Relaxed surfaces of Cs4I3CN (Cm)

Miller indices refer to the conventional cell with roughly a = 6.5 Å, b = 6.4 Å, c = 18.0 Å, beta = 89.5°. A slab's termination, or an adsorbate's site, needn't be the most stable one. Unless it was free, the lattice is the bulk crystal's, which may come from another functional.

A (010) slab (4 C, 16 Cs, 12 I and 4 N atoms), relaxed in r2SCAN:
36
Lattice="6.4975 0 0 -0.1632 17.9596 0 0 0 25.9511" pbc="T T F"
I 3.162 4.207 8.122
I 3.174 8.866 8.053
I 3.177 13.529 8.141
Cs 6.418 6.544 8.154
Cs -0.071 11.198 8.159
Cs 6.402 1.916 8.435
Cs -0.078 15.828 8.478
C 2.654 17.9 8.479
N 3.803 17.798 8.684
Cs 3.168 6.578 11.306
I -0.074 8.86 11.332
Cs 3.18 11.145 11.306
N 0.481 17.58 11.343
Cs 3.137 1.931 11.397
I 6.408 4.303 11.393
I -0.061 13.416 11.405
Cs 3.21 15.805 11.412
C 6.096 0.1 11.563
C 2.847 0.1 14.388
I 3.188 13.416 14.546
Cs -0.038 15.805 14.539
Cs 6.386 1.931 14.554
I 3.16 4.303 14.558
Cs 6.417 6.578 14.645
I 3.174 8.86 14.619
Cs -0.068 11.145 14.645
N 3.73 17.58 14.608
N 0.554 17.798 17.267
Cs 3.153 1.916 17.516
Cs 3.171 15.828 17.473
C 5.903 17.9 17.472
I 6.41 4.207 17.829
Cs 3.169 6.544 17.797
Cs 3.178 11.198 17.792
I -0.072 13.529 17.811
I -0.075 8.866 17.898

A (114) slab (4 C, 16 Cs, 12 I and 4 N atoms), relaxed in r2SCAN with the first 18 atoms held:
36
Lattice="4.5533 0 0 0.2137 25.4953 0 0 0 26.7155" pbc="T T F"
N 2.548 7.922 11.397
Cs 4.296 10.639 11.697
I 2.062 13.887 11.737
Cs 4.38 17.139 11.782
I 2.145 20.39 11.826
I 2.014 1.398 11.915
Cs 4.463 23.642 11.871
Cs 4.334 4.649 11.956
C 1.725 7.494 12.112
N 2.465 4.691 14.604
Cs 4.214 7.408 14.904
I 1.979 10.656 14.944
Cs 4.298 13.908 14.989
I 2.062 17.159 15.033
Cs 4.38 20.41 15.078
I 2.145 23.662 15.122
Cs 4.252 1.418 15.163
C 1.643 4.262 15.319
I 2.144 17.175 8.53
Cs 4.441 13.85 8.57
Cs 4.435 20.391 8.634
I 2.191 23.652 8.612
Cs 4.288 1.364 8.717
I 2.044 4.569 8.69
N 2.256 11.493 8.669
Cs 4.346 7.737 8.796
C 1.928 10.373 8.762
N 2.097 1.83 17.859
Cs 4.226 4.247 18.027
Cs 4.261 10.657 18.137
C 1.824 0.747 18.212
I 1.957 7.436 18.168
Cs 4.327 17.122 18.217
I 2.017 13.876 18.256
I 2.076 20.358 18.342
Cs 4.367 23.609 18.287

A (11-4) slab (4 C, 16 Cs, 12 I and 4 N atoms), relaxed in r2SCAN with the first 18 atoms held:
36
Lattice="4.5533 0 0 -0.4466 25.6581 0 0 0 26.4052" pbc="T T F"
N 2.548 17.015 11.377
I 2.179 11.12 11.52
Cs -0.136 14.367 11.455
Cs -0.057 7.87 11.585
Cs 0.026 1.368 11.715
I 2.261 4.618 11.65
C 1.725 17.735 11.795
Cs -0.34 20.529 11.842
I 1.897 23.775 11.781
Cs -0.219 17.619 14.642
N 2.465 20.266 14.563
I 2.096 14.372 14.706
I 2.179 7.87 14.837
Cs -0.139 11.121 14.772
Cs -0.057 4.619 14.901
I 2.261 1.368 14.967
C 1.643 20.986 14.982
Cs 4.131 23.78 15.029
I 2.249 7.849 8.337
Cs -0.037 11.208 8.377
I 2.313 1.339 8.459
Cs -0.003 4.614 8.46
N 2.32 13.619 8.52
C 1.934 14.723 8.582
I 1.955 20.557 8.582
Cs -0.37 23.778 8.585
Cs -0.275 17.378 8.721
Cs -0.315 20.821 17.723
N 2.047 23.252 17.705
Cs -0.195 14.394 17.897
I 2.024 17.624 17.905
Cs -0.106 7.911 18.019
I 2.128 11.165 18.036
C 1.761 24.347 18.008
Cs 4.515 1.378 18.117
I 2.205 4.657 18.16
